Relaxed point defects in Bi2SO6 (C2/c)

Each is one defect in a periodic cell, named by the atoms that it adds and removes. Nearby atoms may have rearranged, and its site needn't be the most stable one. Unless it was free, the lattice is the bulk crystal's, which may come from another functional.

Mn in place of one Bi atom (Bi19MnO60S10, charge +4), loosely relaxed in r2SCAN:
90
Lattice="-7.1134 6.3441 -0.0116 -4.7527 -6.3441 -7.8548 -2.3607 -8.4588 7.8432" pbc="T T T"
O -5.385 -5.273 -7.173
O -6.647 -3.542 -6.132
S -5.459 -4.436 -5.973
O -11.326 -1.723 -5.45
O -9.227 0.123 -5.364
O -9.189 -4.155 -4.873
O -5.664 -5.302 -4.779
Bi -8.045 -6.419 -4.719
Bi -8.129 -2.238 -4.514
Bi -3.871 -6.364 -3.342
Bi -10.901 -4.258 -3.301
Bi -3.818 -2.136 -3.34
O -6.422 -3.153 -3.215
O -6.383 1.143 -3.17
O -6.088 -7.403 -3.121
O -9.745 1.945 -3.107
O -9.803 -6.405 -3.01
O -9.83 -2.261 -2.938
O -7.794 -8.928 -2.376
O -7.723 -4.941 -2.291
O -7.761 -0.596 -2.257
S -6.658 -12.465 -2.041
S -6.549 -8.252 -1.99
S -6.574 -4.054 -2.036
S -6.549 0.217 -2.027
O -5.313 -4.794 -1.855
O -5.336 -0.6 -1.834
O -12.435 -6.526 -1.676
O -5.461 -9.189 -1.626
O -7.436 4.703 -1.184
O -3.42 -6.513 -1.066
O -3.246 -2.332 -1.107
O -10.306 -4.288 -0.985
O -7.162 -11.546 -0.941
Bi -9.319 -10.812 -0.809
O -10.337 -8.504 -0.818
O -6.823 -7.363 -0.831
Bi -9.232 -6.222 -0.789
O -6.838 -3.235 -0.844
O -6.742 1.04 -0.798
Bi -2.267 -4.292 -0.703
Bi -9.346 -2.106 -0.702
Bi -2.21 -0.022 -0.684
O -12.802 -8.865 -0.095
Bi -5.111 -10.523 0.549
Bi -5.042 -6.401 0.609
Bi -4.946 -2.233 0.557
Mn -11.257 -8.497 0.659
O -11.022 -6.709 0.75
Bi -5.122 1.91 0.709
O -7.329 -9.553 0.783
O -7.52 -5.348 0.844
O -3.893 -4.26 0.823
O -7.269 -1.135 0.807
O -4.094 -8.487 0.927
O -3.952 0.038 0.92
O -7.499 3.021 0.855
O -10.757 -10.082 0.989
O -8.93 -7.934 1.567
O -8.859 -3.51 1.609
O -1.799 -1.54 1.64
O -8.915 0.344 1.709
S -7.726 -8.695 1.934
S -7.746 -4.402 1.974
S -7.615 -0.299 1.959
S -7.786 3.908 2.007
O -6.582 -12.13 2.071
O -6.473 -3.679 2.226
O -6.52 0.686 2.204
O -6.599 -7.801 2.259
O -4.466 -10.569 2.817
O -4.421 -2 2.809
O -4.427 -6.404 2.935
O -8.023 -9.551 3.099
Bi -10.574 -6.398 3.118
Bi -3.444 -8.522 3.166
O -8.099 -5.15 3.199
Bi -3.36 -4.359 3.178
O -1.107 -3.292 3.157
O -7.709 -1.127 3.192
Bi -5.955 -2.07 4.412
Bi -6.118 -6.459 4.467
O -1.8 -5.321 4.574
O -5.124 -8.605 4.714
O -4.986 -4.464 4.886
O -8.1 -2.812 5.291
O -2.899 -7.183 5.619
S -8.382 -3.497 6.53
O -7.524 -4.658 6.712
O -5.54 -6.449 6.812

Mn in place of one Bi atom (Bi19MnO60S10, charge +2, atomic moments summing to 1.9 μB), loosely relaxed in r2SCAN:
90
Lattice="-7.1134 6.3441 -0.0116 -4.7527 -6.3441 -7.8548 -2.3607 -8.4588 7.8432" pbc="T T T"
O -5.172 -5.263 -7.083
O -8.768 -2.153 -6.974
O -6.548 -3.54 -6.152
S -5.349 -4.4 -5.917
O -9.307 0.188 -5.854
O -11.265 -1.596 -5.513
O -9.131 -4.189 -4.913
O -5.709 -9.59 -4.721
O -5.619 -5.234 -4.715
Bi -8.106 -6.385 -4.633
Bi -8.158 -2.257 -4.566
Bi -10.867 -4.229 -3.276
Bi -3.753 -2.085 -3.306
Bi -3.955 -6.172 -3.174
O -6.485 -3.139 -3.23
O -6.177 -7.336 -3.098
O -9.836 -6.395 -3.082
O -6.253 1.129 -3.135
O -9.738 -2.298 -2.966
O -2.78 -4.284 -2.95
O -7.752 -4.94 -2.277
O -7.782 -0.541 -2.325
O -7.778 -8.909 -2.242
S -6.541 -12.476 -1.993
S -6.632 -4.024 -2.043
S -6.549 0.224 -2.019
S -6.521 -8.2 -1.933
O -7.666 4.105 -1.851
O -5.352 -4.746 -1.838
O -5.392 -9.112 -1.676
O -12.347 -6.682 -1.677
O -5.391 -0.649 -1.743
O -3.418 -6.469 -1.003
O -10.277 -4.221 -1.023
O -3.231 -2.213 -1.011
O -6.975 -11.58 -0.876
O -6.874 -3.195 -0.86
O -6.719 -7.328 -0.758
O -6.803 1.039 -0.798
Bi -9.185 -10.755 -0.699
Bi -2.206 -4.167 -0.676
Bi -9.303 -2.05 -0.731
O -10.603 -8.607 -0.591
Bi -9.295 -6.205 -0.601
Bi -2.109 -0.04 -0.633
Mn -11.78 -9.055 0.538
Bi -4.922 -10.464 0.635
Bi -4.903 -2.172 0.587
Bi -5.029 1.933 0.605
Bi -4.967 -6.389 0.725
O -7.475 -9.472 0.774
O -7.61 -5.271 0.784
O -7.291 -1.121 0.805
O -7.41 3.129 0.802
O -3.839 -4.177 0.899
O -3.876 0.002 0.89
O -3.932 -8.372 1.011
O -10.693 -5.801 1.005
O -8.837 -3.383 1.635
O -8.894 -7.757 1.679
O -1.762 -1.521 1.658
O -8.874 0.424 1.722
S -7.592 -0.255 1.948
S -7.736 -8.632 1.957
S -7.834 -4.396 1.968
S -7.703 3.98 1.986
O -6.504 -12.051 2.186
O -6.471 0.682 2.177
O -6.519 -7.836 2.259
O -6.535 -3.832 2.367
O -4.484 -1.992 2.875
O -4.329 -6.336 3.007
O -11.477 -4.148 3.011
O -8.025 -9.497 3.115
Bi -10.45 -6.294 3.064
O -8.343 -5.225 3.095
O -7.71 -1.095 3.182
Bi -3.325 -4.303 3.27
Bi -10.444 -2.115 3.296
Bi -6.036 -2.013 4.479
Bi -6.052 -6.398 4.585
O -1.66 -5.298 4.64
O -5.067 -8.52 4.848
O -8.333 -3.058 4.932
O -4.9 -4.46 4.961
O -2.838 -7.14 5.633
S -8.638 -3.908 6.08
O -7.663 -4.987 6.221
O -5.483 -6.5 6.858
O -8.536 -3.049 7.357

Mn in place of one Bi atom (Bi19MnO60S10, atomic moments summing to 3.8 μB), loosely relaxed in r2SCAN:
90
Lattice="-7.1134 6.3441 -0.0116 -4.7527 -6.3441 -7.8548 -2.3607 -8.4588 7.8432" pbc="T T T"
O -5.195 -5.282 -7.111
O -8.516 -1.8 -6.833
O -6.561 -3.585 -6.113
S -5.367 -4.443 -5.92
O -11.326 -1.598 -5.567
O -9.106 0.148 -5.018
O -9.175 -4.121 -4.887
O -5.758 -9.579 -4.743
O -5.587 -5.303 -4.735
Bi -8.15 -6.373 -4.633
Bi -8.088 -2.172 -4.599
Bi -10.878 0.007 -3.377
Bi -10.904 -4.176 -3.306
Bi -3.745 -2.076 -3.244
O -6.17 -7.386 -3.131
O -6.247 -3.148 -3.143
O -6.261 1.072 -3.135
O -9.852 -6.419 -2.983
O -9.847 -2.219 -2.976
O -9.805 1.997 -3.02
O -7.746 -8.977 -2.273
O -7.699 -4.83 -2.252
O -7.723 3.533 -2.314
O -7.713 -0.575 -2.192
S -6.568 -12.486 -2.007
S -6.497 -8.25 -1.979
S -6.493 -4.025 -1.978
S -6.49 0.208 -1.96
O -12.456 -6.909 -1.81
O -5.366 -9.154 -1.698
O -5.301 -4.859 -1.74
O -5.3 -0.633 -1.729
O -10.368 -4.347 -1.005
O -3.218 -2.256 -0.983
O -10.412 -0.154 -1.028
O -6.802 -11.625 -0.825
O -10.337 -8.476 -0.845
O -6.718 -7.39 -0.793
O -6.729 -3.182 -0.789
O -6.674 1.07 -0.765
Bi -9.3 -10.548 -0.664
Bi -9.256 -6.286 -0.74
Bi -2.204 -4.202 -0.656
Bi -9.361 -2.099 -0.698
Bi -2.129 0.045 -0.643
Bi -4.936 -6.407 0.616
Bi -12.077 -4.362 0.619
Bi -4.944 -2.162 0.649
Bi -4.965 2.095 0.643
O -7.361 -9.562 0.783
O -7.392 -5.315 0.798
O -7.408 -1.084 0.79
O -7.553 3.151 0.766
Mn -11.106 -8.376 0.929
O -3.932 -8.411 0.918
O -10.979 -6.407 0.891
O -3.873 -4.132 0.931
O -3.942 0.147 0.979
O -8.859 -7.883 1.627
O -8.892 -3.677 1.688
O -1.841 -1.472 1.686
O -8.941 0.517 1.682
S -7.665 -8.698 1.944
S -7.689 -0.215 1.947
S -7.668 -4.45 1.961
S -7.784 4.002 1.96
O -6.516 -12.099 2.167
O -6.498 -7.852 2.244
O -6.496 -3.589 2.226
O -6.545 0.686 2.193
O -11.523 -4.165 2.922
O -4.442 -6.246 2.984
O -4.503 -1.96 2.957
O -7.955 -9.546 3.116
O -7.882 -5.303 3.153
O -7.873 -1.064 3.15
Bi -3.388 -8.508 3.251
Bi -10.47 -6.294 3.342
Bi -3.406 -4.254 3.265
Bi -6.101 -6.294 4.585
Bi -6.169 -2.047 4.601
O -1.661 -5.267 4.662
O -8.696 -3.154 4.676
O -5.027 -8.584 4.851
O -5.082 -4.321 4.915
O -3.01 -6.985 5.631
S -8.959 -4.003 5.869
O -7.732 -4.755 6.195
O -5.599 -6.376 6.935
O -9.351 -3.159 6.993

Mn in place of one Bi atom (Bi19MnO60S10, charge -2, atomic moments summing to 4 μB), loosely relaxed in r2SCAN:
90
Lattice="-7.1134 6.3441 -0.0116 -4.7527 -6.3441 -7.8548 -2.3607 -8.4588 7.8432" pbc="T T T"
O -4.463 -5.397 -6.948
O -8.633 -2.108 -6.912
O -6.359 -3.988 -6.422
S -5.079 -4.531 -5.94
O -11.247 -1.611 -5.514
O -9.213 0.069 -4.951
O -9.185 -4.135 -4.925
O -5.723 -9.568 -4.732
O -5.366 -5.318 -4.712
Bi -8.135 -6.338 -4.631
Bi -8.206 -2.105 -4.632
Bi -10.855 -4.231 -3.276
Bi -3.752 -2.102 -3.29
Bi -10.848 0.012 -3.311
O -6.269 -3.183 -3.187
O -6.329 1.067 -3.163
O -6.231 -7.368 -3.147
O -9.804 -6.408 -3.002
O -9.806 -2.266 -2.968
O -9.825 2.038 -2.993
O -7.735 -9.013 -2.268
O -7.718 -4.852 -2.262
O -7.778 -0.611 -2.262
S -6.523 -12.465 -1.989
S -6.515 -8.232 -1.983
S -6.528 -4.026 -2.003
S -6.582 0.211 -1.987
O -7.747 3.891 -2.038
O -12.374 -6.852 -1.817
O -5.343 -9.09 -1.713
O -5.328 -4.842 -1.714
O -5.39 -0.608 -1.711
O -10.414 -8.548 -0.97
O -10.379 -4.357 -0.995
O -3.257 -2.18 -0.946
O -10.343 -0.092 -0.922
O -6.761 -11.631 -0.795
O -6.748 -7.382 -0.799
O -6.785 -3.153 -0.835
O -6.845 1.075 -0.819
Bi -9.374 -10.519 -0.674
Bi -9.381 -6.379 -0.657
Bi -2.214 -4.185 -0.656
Bi -9.319 -2.09 -0.661
Bi -2.238 0.025 -0.67
Bi -12.066 -4.283 0.64
Bi -4.952 2.128 0.627
Mn -12.004 -8.583 0.652
Bi -4.904 -6.355 0.657
Bi -4.951 -2.109 0.653
O -7.487 -9.528 0.767
O -7.487 -5.299 0.765
O -7.499 -1.063 0.779
O -7.481 3.192 0.783
O -11.036 -6.257 0.925
O -3.895 -4.111 0.944
O -3.91 0.092 0.938
O -3.879 -8.344 0.982
O -8.924 -7.848 1.673
O -8.916 -3.605 1.671
O -1.743 -1.425 1.713
O -8.932 0.625 1.692
S -7.725 -8.672 1.945
S -7.725 -4.437 1.939
S -7.735 -0.193 1.952
S -7.724 4.015 1.99
O -6.531 -7.853 2.211
O -6.525 -3.622 2.21
O -6.537 0.625 2.201
O -6.482 -11.916 2.273
O -4.411 -1.971 2.925
O -4.433 -10.443 2.967
O -4.419 -6.254 2.974
O -7.983 -9.529 3.117
Bi -10.537 -6.435 3.149
O -7.986 -5.293 3.114
O -7.968 -1.049 3.132
Bi -3.397 -8.472 3.276
Bi -3.413 -4.232 3.274
Bi -6.144 -6.323 4.576
Bi -6.142 -2.047 4.607
O -1.637 -5.232 4.692
O -8.5 -3.132 4.782
O -5.071 -8.554 4.893
O -5.126 -4.322 4.868
O -2.923 -7.009 5.646
S -8.776 -3.964 5.974
O -7.722 -4.994 6.112
O -5.64 -6.468 6.841
O -8.745 -3.122 7.17

Mn in place of one Bi atom (Bi19MnO60S10, charge -1, atomic moments summing to 4.8 μB), loosely relaxed in r2SCAN:
90
Lattice="-7.1134 6.3441 -0.0116 -4.7527 -6.3441 -7.8548 -2.3607 -8.4588 7.8432" pbc="T T T"
O -4.525 -5.397 -6.966
O -8.627 -2.119 -6.916
O -6.366 -3.941 -6.385
S -5.094 -4.525 -5.933
O -11.234 -1.613 -5.531
O -9.176 -4.151 -4.932
O -9.21 0.076 -4.943
O -5.708 -9.567 -4.73
O -5.379 -5.321 -4.71
Bi -8.116 -6.361 -4.621
Bi -8.188 -2.126 -4.626
Bi -10.864 -4.225 -3.279
Bi -3.744 -2.093 -3.292
Bi -10.846 0.033 -3.31
O -6.292 -3.176 -3.194
O -6.365 1.074 -3.172
O -6.247 -7.365 -3.149
O -9.797 -6.417 -3.001
O -2.707 -4.294 -2.972
O -9.801 -2.272 -2.991
O -7.731 -9.022 -2.257
O -7.717 -4.86 -2.258
O -7.783 -0.629 -2.265
S -6.522 -12.464 -1.984
S -6.514 -8.234 -1.982
S -6.536 -4.02 -2.004
S -6.603 0.219 -1.99
O -7.74 3.859 -2.04
O -12.374 -6.854 -1.821
O -5.334 -9.082 -1.724
O -5.323 -4.817 -1.717
O -5.395 -0.572 -1.707
O -10.409 -8.551 -0.976
O -10.387 -4.362 -1.002
O -3.246 -2.14 -0.938
O -10.33 -0.088 -0.921
O -6.751 -11.625 -0.79
O -6.741 -7.386 -0.795
O -6.796 -3.144 -0.839
O -6.888 1.085 -0.828
Bi -9.365 -10.506 -0.662
Bi -9.374 -6.361 -0.654
Bi -9.306 -2.077 -0.659
Bi -2.208 0.022 -0.675
Bi -2.191 -4.153 -0.645
Bi -4.901 -6.365 0.648
Bi -12.065 -4.291 0.635
Bi -4.937 2.11 0.619
Mn -12.011 -8.596 0.656
Bi -4.948 -2.111 0.657
O -7.525 -9.532 0.762
O -7.492 -5.3 0.765
O -7.524 -1.072 0.765
O -7.482 3.183 0.782
O -11.035 -6.25 0.928
O -3.891 -4.098 0.943
O -3.885 0.086 0.922
O -3.862 -8.335 0.993
O -8.924 -7.832 1.687
O -8.925 -3.612 1.681
O -1.737 -1.428 1.714
O -8.925 0.644 1.68
S -7.735 -8.674 1.947
S -7.727 -4.44 1.941
S -7.744 -0.198 1.941
S -7.715 4.014 1.987
O -6.526 -7.878 2.205
O -6.529 -3.621 2.205
O -6.528 0.59 2.19
O -6.46 -11.943 2.277
O -4.412 -1.97 2.924
O -4.442 -10.427 2.974
O -4.411 -6.265 2.974
O -7.994 -9.535 3.117
O -7.979 -5.298 3.117
O -7.998 -1.054 3.118
Bi -10.523 -6.44 3.157
Bi -3.374 -8.488 3.28
Bi -3.402 -4.243 3.279
Bi -6.146 -6.316 4.582
Bi -6.144 -2.043 4.609
O -1.642 -5.232 4.693
O -8.525 -3.134 4.771
O -5.064 -8.563 4.933
O -5.119 -4.331 4.865
O -2.926 -7.004 5.659
S -8.78 -3.97 5.967
O -7.702 -4.976 6.109
O -5.629 -6.491 6.84
O -8.764 -3.12 7.161

Mn in place of one Bi atom (Bi19MnO60S10, charge +1, atomic moments summing to 2.9 μB), loosely relaxed in r2SCAN:
90
Lattice="-7.1134 6.3441 -0.0116 -4.7527 -6.3441 -7.8548 -2.3607 -8.4588 7.8432" pbc="T T T"
O -5.021 -5.279 -7.091
O -8.798 -2.203 -6.865
O -6.516 -3.607 -6.206
S -5.297 -4.419 -5.939
O -11.183 -1.436 -5.735
O -9.102 0.022 -5.424
O -9.168 -4.214 -4.898
O -5.566 -5.258 -4.741
O -12.594 -3.113 -4.746
Bi -8.132 -6.355 -4.601
Bi -8.153 -2.23 -4.556
Bi -10.878 -4.24 -3.252
Bi -3.754 -2.071 -3.328
Bi -3.899 -6.232 -3.206
O -6.356 -3.165 -3.203
O -6.21 -7.341 -3.102
O -6.243 1.09 -3.149
O -9.833 -6.414 -3.045
O -2.755 -4.325 -2.978
O -9.797 -2.279 -2.995
O -7.764 -0.587 -2.351
O -7.736 -4.9 -2.285
O -7.812 -8.892 -2.219
S -6.585 -12.418 -1.994
S -6.57 -4.044 -2.031
S -6.549 0.195 -2.022
S -6.539 -8.198 -1.931
O -7.689 4.038 -1.933
O -5.335 -4.836 -1.796
O -5.417 -9.122 -1.69
O -12.375 -6.607 -1.697
O -5.383 -0.659 -1.729
O -3.353 -6.478 -1.005
O -10.282 -4.251 -0.975
O -3.226 -2.204 -1.018
O -7.036 -11.543 -0.885
O -6.72 -7.33 -0.75
O -6.799 -3.21 -0.842
O -6.832 1.019 -0.821
Bi -2.204 -4.151 -0.708
Bi -9.317 -2.104 -0.706
Bi -2.11 -0.011 -0.669
Bi -9.32 -10.63 -0.645
Bi -9.355 -6.265 -0.561
O -10.704 -8.607 -0.41
Bi -4.91 -2.16 0.585
Bi -5.008 1.944 0.615
Bi -4.939 -10.488 0.698
Bi -4.937 -6.35 0.664
O -7.512 -9.473 0.761
Mn -11.961 -9.081 0.768
O -7.618 -5.269 0.752
O -7.357 -1.127 0.806
O -7.367 3.148 0.75
O -3.849 -4.157 0.882
O -3.852 0.019 0.89
O -3.897 -8.34 0.97
O -10.797 -5.905 1.018
O -1.72 -1.514 1.628
O -8.833 -7.711 1.698
O -8.875 -3.446 1.688
O -8.886 0.47 1.723
S -7.626 -0.245 1.948
S -7.62 4.044 1.9
S -7.705 -8.631 1.954
S -7.806 -4.419 1.962
O -6.49 -12.02 2.2
O -6.465 -7.882 2.241
O -6.484 0.663 2.168
O -6.516 -3.771 2.276
O -4.52 -1.967 2.895
O -4.444 -10.377 2.963
O -4.357 -6.261 2.993
O -8.017 -9.495 3.108
Bi -10.451 -6.508 3.065
O -8.188 -5.28 3.098
O -7.758 -1.078 3.184
Bi -3.354 -8.457 3.292
Bi -3.369 -4.279 3.284
Bi -6.081 -2.011 4.489
Bi -6.081 -6.345 4.6
O -1.712 -5.238 4.63
O -8.4 -3.096 4.843
O -5.077 -8.51 4.886
O -4.956 -4.385 4.936
O -2.855 -7.109 5.619
S -8.67 -3.931 6.021
O -7.675 -5.003 6.149
O -5.511 -6.478 6.865
O -8.569 -3.083 7.257

Mn in place of one Bi atom (Bi19MnO60S10, charge +3, atomic moments summing to 1 μB), loosely relaxed in r2SCAN:
90
Lattice="-7.1134 6.3441 -0.0116 -4.7527 -6.3441 -7.8548 -2.3607 -8.4588 7.8432" pbc="T T T"
O -5.182 -5.257 -7.084
O -8.775 -2.105 -6.983
O -6.551 -3.518 -6.17
S -5.358 -4.388 -5.922
O -9.383 0.201 -5.933
O -11.267 -1.616 -5.476
O -9.123 -4.18 -4.914
O -5.729 -9.608 -4.725
O -5.645 -5.218 -4.719
Bi -8.09 -6.385 -4.633
Bi -8.156 -2.253 -4.547
Bi -10.86 -4.234 -3.272
Bi -3.755 -2.084 -3.3
Bi -3.975 -6.153 -3.163
O -6.507 -3.128 -3.238
O -6.187 -7.335 -3.099
O -9.838 -6.392 -3.094
O -6.235 1.132 -3.128
O -9.709 -2.313 -2.955
O -2.788 -4.277 -2.942
O -7.761 -4.94 -2.281
O -7.773 -0.536 -2.323
O -7.783 -8.914 -2.242
S -6.556 -12.474 -1.988
S -6.649 -4.016 -2.047
S -6.536 0.222 -2.017
S -6.527 -8.204 -1.934
O -7.646 4.092 -1.864
O -5.361 -4.723 -1.847
O -5.393 -9.112 -1.679
O -5.381 -0.658 -1.745
O -12.364 -6.641 -1.617
O -3.433 -6.466 -1.004
O -10.273 -4.212 -1.012
O -3.222 -2.219 -1.017
O -7.037 -11.57 -0.881
O -6.895 -3.187 -0.865
O -6.724 -7.331 -0.756
O -6.785 1.032 -0.789
Bi -9.175 -10.795 -0.715
Bi -2.205 -4.181 -0.682
Bi -9.3 -2.035 -0.725
O -10.652 -8.587 -0.607
Bi -9.276 -6.182 -0.592
Bi -2.099 -0.046 -0.625
Mn -11.789 -9.049 0.495
Bi -4.925 -10.465 0.63
Bi -4.895 -2.179 0.57
Bi -5.043 1.908 0.623
Bi -4.977 -6.405 0.723
O -7.481 -9.495 0.773
O -7.601 -5.269 0.796
O -7.278 -1.123 0.811
O -7.402 3.136 0.804
O -3.833 -4.184 0.897
O -3.878 -0.002 0.88
O -3.945 -8.387 1.018
O -10.678 -5.795 1.024
O -8.827 -3.375 1.635
O -8.929 -7.791 1.66
O -1.756 -1.517 1.664
O -8.868 0.411 1.734
S -7.761 -8.65 1.951
S -7.825 -4.385 1.975
S -7.58 -0.257 1.951
S -7.705 3.974 1.995
O -6.509 -12.051 2.188
O -6.463 0.691 2.173
O -6.551 -7.846 2.259
O -6.526 -3.826 2.377
O -4.466 -1.998 2.858
O -4.331 -6.351 3.002
O -11.466 -4.154 3.022
O -8.055 -9.512 3.113
Bi -10.434 -6.244 3.099
O -8.339 -5.212 3.107
O -7.682 -1.091 3.192
Bi -3.303 -4.32 3.25
Bi -10.439 -2.112 3.292
Bi -5.999 -2.017 4.442
Bi -6.039 -6.419 4.578
O -1.653 -5.3 4.647
O -5.065 -8.521 4.845
O -8.303 -3.048 4.949
O -4.865 -4.478 4.97
O -2.829 -7.154 5.626
S -8.621 -3.922 6.071
O -7.64 -4.987 6.234
O -5.443 -6.491 6.862
O -8.538 -3.05 7.366
